Relaxed structures from a DFT study of SiH4 adsorbed on AlN(10-10), with one OH on each top Al and one H on each top N

They can include metastable forms and reference structures, such as a clean host or a free molecule. Learned potentials proposed many of the starting structures, and made any amorphous part.

A slab (Al48H28N48O12Si), relaxed in r2SCAN+rVV10 with the first 66 atoms held:
137
Lattice="10.556 0 0 -4.6852 8.7729 0 0 0 30" pbc="T T F"
H 3.759 1.331 5
H 6.495 2.793 5.001
H -1.322 4.256 5
H 1.415 5.717 5.001
H 4.154 7.18 5
H -3.665 8.642 5.001
O 1.744 0.235 5.521
O 4.482 1.697 5.521
O 7.219 3.159 5.521
O -0.599 4.622 5.521
O 2.139 6.083 5.521
O 4.877 7.546 5.521
H 8.129 1.276 6.295
H 0.311 2.738 6.295
H 3.049 4.2 6.295
H 5.787 5.662 6.295
H -2.032 7.125 6.295
H 0.706 8.587 6.295
Al 1.382 0.71 7.15
N 8.305 0.917 7.241
Al 4.12 2.172 7.15
N 0.487 2.38 7.241
Al 6.857 3.634 7.15
N 3.225 3.842 7.241
Al -0.961 5.096 7.15
N 5.963 5.304 7.241
Al 1.777 6.558 7.15
N -1.856 6.766 7.241
Al 4.515 8.021 7.15
N 0.882 8.228 7.241
Al 6.636 0.75 8.088
N 3.014 0.944 8.072
Al -1.182 2.212 8.088
N 5.751 2.406 8.072
Al 1.556 3.675 8.088
N 8.489 3.868 8.072
Al 4.293 5.137 8.088
N 0.671 5.33 8.072
Al -3.525 6.599 8.088
N 3.409 6.792 8.072
Al -0.787 8.061 8.088
N -4.409 8.254 8.072
N 6.924 0.212 9.869
Al 2.738 1.462 9.861
N -0.894 1.675 9.868
Al 5.475 2.924 9.861
N 1.844 3.137 9.868
Al -2.343 4.386 9.861
N 4.582 4.599 9.869
Al 0.395 5.848 9.861
N -3.237 6.061 9.869
Al 3.133 7.31 9.861
N -0.499 7.523 9.869
Al -4.685 8.772 9.861
Al 5.278 0.001 10.768
N 1.645 0.212 10.762
Al 8.015 1.463 10.768
N 4.383 1.675 10.762
Al 0.197 2.925 10.768
N 7.121 3.137 10.762
Al 2.935 4.387 10.768
N -0.697 4.599 10.762
Al 5.673 5.849 10.768
N 2.041 6.061 10.762
Al -2.145 7.311 10.768
N 4.778 7.523 10.762
Al 1.368 0.731 12.552
N 8.293 0.944 12.558
Al 4.106 2.194 12.551
N 0.474 2.405 12.557
Al 6.844 3.656 12.553
N 3.213 3.868 12.557
Al -0.975 5.118 12.552
N 5.95 5.33 12.558
Al 1.763 6.58 12.552
N -1.869 6.792 12.558
Al 4.501 8.042 12.552
N 0.871 8.255 12.557
N 3.015 0.944 13.449
Al 6.647 0.731 13.459
Al -1.171 2.193 13.46
N 5.752 2.405 13.452
Al 1.566 3.655 13.457
N -2.066 3.868 13.453
Al 4.304 5.117 13.458
N 0.672 5.329 13.451
Al -3.514 6.58 13.46
N 3.409 6.792 13.452
Al -0.776 8.042 13.456
N 6.147 8.254 13.452
Al -0.011 0.019 15.232
N 6.923 0.213 15.246
Al 2.728 1.483 15.227
N -0.895 1.675 15.25
Al 5.465 2.944 15.232
N 1.843 3.138 15.243
Al -2.354 4.407 15.233
N 4.581 4.599 15.246
Al 0.385 5.869 15.229
N -3.237 6.062 15.25
Al 3.122 7.331 15.231
N -0.498 7.524 15.242
N 1.662 0.188 16.068
N 4.397 1.649 16.078
N 7.135 3.112 16.079
N -0.683 4.575 16.077
N 2.055 6.036 16.077
N 4.792 7.498 16.078
Al 8.024 1.44 16.17
Al 0.209 2.903 16.168
Al 2.944 4.364 16.166
Al 5.681 5.826 16.169
Al -2.132 7.29 16.165
Al 0.601 8.75 16.166
H 1.472 0.53 17.017
H 4.194 1.991 17.025
H 6.934 3.457 17.025
H -0.879 4.917 17.025
H 1.855 6.38 17.023
H 4.596 7.842 17.025
O 8.201 0.872 17.799
O 0.419 2.364 17.804
O 3.127 3.797 17.796
O 5.861 5.247 17.795
O -1.912 6.748 17.801
O 0.785 8.177 17.794
H 8.897 1.261 18.34
H 1.146 2.771 18.291
H 3.834 4.191 18.318
H 6.534 5.657 18.348
H -1.162 7.13 18.273
H 1.487 8.575 18.322
H 6.098 8.201 18.776
H 2.321 0.574 19.238
Si -3.546 8.685 19.84
H 0.41 0.882 20.692
H -3.108 7.535 20.665

A slab (Al48H28N48O12Si), relaxed in r2SCAN+rVV10 with the first 66 atoms held:
137
Lattice="10.556 0 0 -4.6852 8.7729 0 0 0 30" pbc="T T F"
H 3.759 1.331 5
H 6.495 2.793 5.001
H -1.322 4.256 5
H 1.415 5.717 5.001
H 4.154 7.18 5
H -3.665 8.642 5.001
O 1.744 0.235 5.521
O 4.482 1.697 5.521
O 7.219 3.159 5.521
O -0.599 4.622 5.521
O 2.139 6.083 5.521
O 4.877 7.546 5.521
H 8.129 1.276 6.295
H 0.311 2.738 6.295
H 3.049 4.2 6.295
H 5.787 5.662 6.295
H -2.032 7.125 6.295
H 0.706 8.587 6.295
Al 1.382 0.71 7.15
N 8.305 0.917 7.241
Al 4.12 2.172 7.15
N 0.487 2.38 7.241
Al 6.857 3.634 7.15
N 3.225 3.842 7.241
Al -0.961 5.096 7.15
N 5.963 5.304 7.241
Al 1.777 6.558 7.15
N -1.856 6.766 7.241
Al 4.515 8.021 7.15
N 0.882 8.228 7.241
Al 6.636 0.75 8.088
N 3.014 0.944 8.072
Al -1.182 2.212 8.088
N 5.751 2.406 8.072
Al 1.556 3.675 8.088
N 8.489 3.868 8.072
Al 4.293 5.137 8.088
N 0.671 5.33 8.072
Al -3.525 6.599 8.088
N 3.409 6.792 8.072
Al -0.787 8.061 8.088
N -4.409 8.254 8.072
N 6.924 0.212 9.869
Al 2.738 1.462 9.861
N -0.894 1.675 9.868
Al 5.475 2.924 9.861
N 1.844 3.137 9.868
Al -2.343 4.386 9.861
N 4.582 4.599 9.869
Al 0.395 5.848 9.861
N -3.237 6.061 9.869
Al 3.133 7.31 9.861
N -0.499 7.523 9.869
Al -4.685 8.772 9.861
Al 5.278 0.001 10.768
N 1.645 0.212 10.762
Al 8.015 1.463 10.768
N 4.383 1.675 10.762
Al 0.197 2.925 10.768
N 7.121 3.137 10.762
Al 2.935 4.387 10.768
N -0.697 4.599 10.762
Al 5.673 5.849 10.768
N 2.041 6.061 10.762
Al -2.145 7.311 10.768
N 4.778 7.523 10.762
Al 1.368 0.731 12.552
N 8.293 0.944 12.558
Al 4.106 2.194 12.551
N 0.474 2.405 12.558
Al 6.844 3.656 12.553
N 3.213 3.868 12.557
Al -0.975 5.118 12.552
N 5.95 5.33 12.558
Al 1.764 6.58 12.552
N -1.869 6.792 12.558
Al 4.501 8.042 12.552
N 0.871 8.255 12.557
N 3.015 0.944 13.449
Al 6.647 0.731 13.459
Al -1.171 2.193 13.46
N 5.752 2.405 13.452
Al 1.567 3.655 13.457
N -2.066 3.868 13.453
Al 4.304 5.118 13.459
N 0.672 5.329 13.451
Al -3.514 6.58 13.46
N 3.409 6.792 13.452
Al -0.776 8.042 13.456
N 6.147 8.254 13.452
Al -0.011 0.019 15.232
N 6.923 0.213 15.246
Al 2.728 1.483 15.227
Al 5.465 2.944 15.232
N 1.844 3.138 15.243
Al -2.354 4.407 15.233
N 4.581 4.599 15.246
Al 0.385 5.869 15.229
N -3.237 6.062 15.25
Al 3.122 7.331 15.231
N -0.497 7.524 15.242
N -0.894 1.675 15.25
N 1.662 0.188 16.069
N 4.397 1.649 16.078
N 7.135 3.112 16.079
N -0.683 4.575 16.077
N 2.055 6.036 16.077
N 4.792 7.498 16.078
Al 8.024 1.44 16.17
Al 0.209 2.903 16.168
Al 2.944 4.364 16.166
Al 5.681 5.826 16.169
Al -2.132 7.29 16.165
Al 0.601 8.75 16.166
H 1.473 0.53 17.017
H 4.194 1.991 17.025
H 6.935 3.458 17.025
H -0.879 4.918 17.025
H 1.855 6.38 17.024
H 4.596 7.843 17.025
O 8.201 0.873 17.799
O 0.418 2.365 17.805
O 3.128 3.797 17.796
O 5.862 5.248 17.796
O -1.911 6.747 17.8
O 0.786 8.177 17.794
H 8.896 1.262 18.34
H 1.145 2.772 18.292
H 3.834 4.191 18.319
H 6.536 5.658 18.347
H -1.162 7.129 18.273
H 1.487 8.575 18.322
H 6.099 8.198 18.776
H 2.322 0.574 19.238
Si -3.546 8.684 19.839
H 0.41 0.881 20.692
H -3.107 7.534 20.665

A slab (Al48H28N48O12Si), relaxed in r2SCAN+rVV10 with the first 66 atoms held:
137
Lattice="10.556 0 0 -4.6852 8.7729 0 0 0 30" pbc="T T F"
H 3.759 1.331 5
H 6.495 2.793 5.001
H -1.322 4.256 5
H 1.415 5.717 5.001
H 4.154 7.18 5
H -3.665 8.642 5.001
O 1.744 0.235 5.521
O 4.482 1.697 5.521
O 7.219 3.159 5.521
O -0.599 4.622 5.521
O 2.139 6.083 5.521
O 4.877 7.546 5.521
H 8.129 1.276 6.295
H 0.311 2.738 6.295
H 3.049 4.2 6.295
H 5.787 5.662 6.295
H -2.032 7.125 6.295
H 0.706 8.587 6.295
Al 1.382 0.71 7.15
N 8.305 0.917 7.241
Al 4.12 2.172 7.15
N 0.487 2.38 7.241
Al 6.857 3.634 7.15
N 3.225 3.842 7.241
Al -0.961 5.096 7.15
N 5.963 5.304 7.241
Al 1.777 6.558 7.15
N -1.856 6.766 7.241
Al 4.515 8.021 7.15
N 0.882 8.228 7.241
Al 6.636 0.75 8.088
N 3.014 0.944 8.072
Al -1.182 2.212 8.088
N 5.751 2.406 8.072
Al 1.556 3.675 8.088
N 8.489 3.868 8.072
Al 4.293 5.137 8.088
N 0.671 5.33 8.072
Al -3.525 6.599 8.088
N 3.409 6.792 8.072
Al -0.787 8.061 8.088
N -4.409 8.254 8.072
N 6.924 0.212 9.869
Al 2.738 1.462 9.861
N -0.894 1.675 9.868
Al 5.475 2.924 9.861
N 1.844 3.137 9.868
Al -2.343 4.386 9.861
N 4.582 4.599 9.869
Al 0.395 5.848 9.861
N -3.237 6.061 9.869
Al 3.133 7.31 9.861
N -0.499 7.523 9.869
Al -4.685 8.772 9.861
Al 5.278 0.001 10.768
N 1.645 0.212 10.762
Al 8.015 1.463 10.768
N 4.383 1.675 10.762
Al 0.197 2.925 10.768
N 7.121 3.137 10.762
Al 2.935 4.387 10.768
N -0.697 4.599 10.762
Al 5.673 5.849 10.768
N 2.041 6.061 10.762
Al -2.145 7.311 10.768
N 4.778 7.523 10.762
Al 1.368 0.731 12.552
N 8.293 0.944 12.558
Al 4.106 2.194 12.551
N 0.474 2.405 12.558
Al 6.844 3.656 12.553
N 3.213 3.868 12.557
Al -0.975 5.118 12.552
N 5.95 5.33 12.558
Al 1.763 6.58 12.552
N -1.869 6.792 12.558
Al 4.501 8.042 12.552
N 0.871 8.255 12.557
N 3.015 0.943 13.449
Al 6.647 0.731 13.459
Al -1.171 2.193 13.46
N 5.752 2.405 13.453
Al 1.566 3.655 13.457
N -2.066 3.867 13.453
Al 4.304 5.117 13.459
N 0.672 5.329 13.45
Al -3.514 6.58 13.46
N 3.409 6.792 13.452
Al -0.776 8.042 13.456
N 6.147 8.254 13.452
Al -0.011 0.019 15.232
N 6.923 0.213 15.247
Al 2.728 1.483 15.227
Al 5.464 2.944 15.233
N 1.843 3.138 15.243
Al -2.354 4.407 15.233
N 4.581 4.599 15.246
Al 0.384 5.868 15.229
N -3.238 6.062 15.25
Al 3.122 7.331 15.232
N -0.498 7.524 15.242
N -0.895 1.675 15.25
N 1.662 0.188 16.069
N 4.397 1.649 16.078
N 7.135 3.112 16.079
N -0.683 4.574 16.077
N 2.054 6.036 16.077
N 4.792 7.498 16.079
Al 8.024 1.44 16.17
Al 0.209 2.903 16.168
Al 2.944 4.364 16.166
Al 5.681 5.826 16.17
Al -2.132 7.29 16.165
Al 0.601 8.75 16.166
H 1.474 0.531 17.017
H 4.193 1.99 17.025
H 6.935 3.457 17.025
H -0.879 4.917 17.025
H 1.854 6.38 17.024
H 4.596 7.842 17.026
O 8.2 0.874 17.8
O 0.421 2.366 17.805
O 3.126 3.797 17.796
O 5.862 5.246 17.795
O -1.912 6.745 17.8
O 0.784 8.177 17.795
H 8.896 1.262 18.34
H 1.149 2.774 18.289
H 3.833 4.191 18.32
H 6.536 5.657 18.347
H -1.162 7.127 18.273
H 1.484 8.576 18.323
H 6.083 8.191 18.782
H 2.313 0.562 19.234
Si -3.555 8.676 19.84
H 0.405 0.875 20.695
H -3.117 7.526 20.666
